Relaxed structures: P4/mbm Mo3B2(201) on Fd-3m C(110)

1 cell of Mo3B2(201) on 6 of C(110), with [010] along [1-1-1]; the film is strained by +2.6% and +0.2% in the plane and −0.7% along its normal. The learned potential PET-MAD placed the film on the substrate, for up to three pairs of terminations. DFT then relaxed up to 6 Å on each side of the interface, with the rest of the substrate held and the rest of the film rigid, and the same atoms of each slab alone.

The strained slab of P4/mbm Mo3B2(201) alone (24 B and 36 Mo atoms), relaxed in r2SCAN+rVV10:
60
Lattice="5.0329 3.5588 0 -5.0329 7.1176 0 0 0 25.6" pbc="T T F"
B 2.056 5.792 7.063
B -4.159 6.736 7.063
Mo -0.842 1.235 7.309
Mo 1.104 7.949 7.308
Mo -1.275 3.887 7.445
Mo -1.252 9.241 7.445
B 1.514 1.167 7.639
B 0.383 5.705 7.639
Mo 1.492 3.632 7.813
Mo -1.935 6.547 7.813
B 3.363 3.851 9.137
B -2.764 4.857 9.137
Mo 2.37 6.026 9.341
Mo -4.484 6.517 9.341
Mo 0.04 2.05 9.529
Mo 0.041 7.389 9.529
Mo -0.554 4.725 9.883
Mo -2.284 8.841 9.883
B 1.707 3.844 10.045
B -2.206 6.416 10.045
B -1.439 2.981 11.241
B -0.344 9.094 11.241
Mo 3.653 4.108 11.418
Mo -3.103 4.669 11.418
Mo 1.349 5.538 11.74
Mo -3.684 7.317 11.741
Mo 0.774 2.849 12.059
Mo -0.956 6.966 12.058
B -0.869 4.532 12.215
B -1.997 9.073 12.214
B -0.136 1.106 13.39
B 0.993 7.239 13.389
Mo -1.78 2.785 13.545
Mo -0.046 9.346 13.545
Mo 2.68 3.655 13.868
Mo -2.357 5.434 13.869
Mo 0.379 5.094 14.191
Mo -2.942 8.083 14.19
B 0.434 2.651 14.37
B -0.659 7.215 14.369
B 2.325 5.357 15.558
B -3.843 6.335 15.557
Mo -0.466 0.908 15.721
Mo 1.286 7.484 15.723
Mo -1.039 3.571 16.081
Mo -1.038 8.909 16.08
Mo 1.686 3.171 16.294
Mo -1.568 6.209 16.295
B 0.668 5.339 16.473
B -3.274 7.888 16.473
Mo 2.539 5.55 17.791
Mo -4.097 6.197 17.788
B 3.642 3.485 17.946
B -2.519 4.469 17.944
Mo 0.303 1.74 18.137
Mo 0.245 7.031 18.139
Mo -0.162 4.389 18.319
Mo -2.104 8.358 18.319
B 1.956 3.38 18.562
B -1.858 6.024 18.561
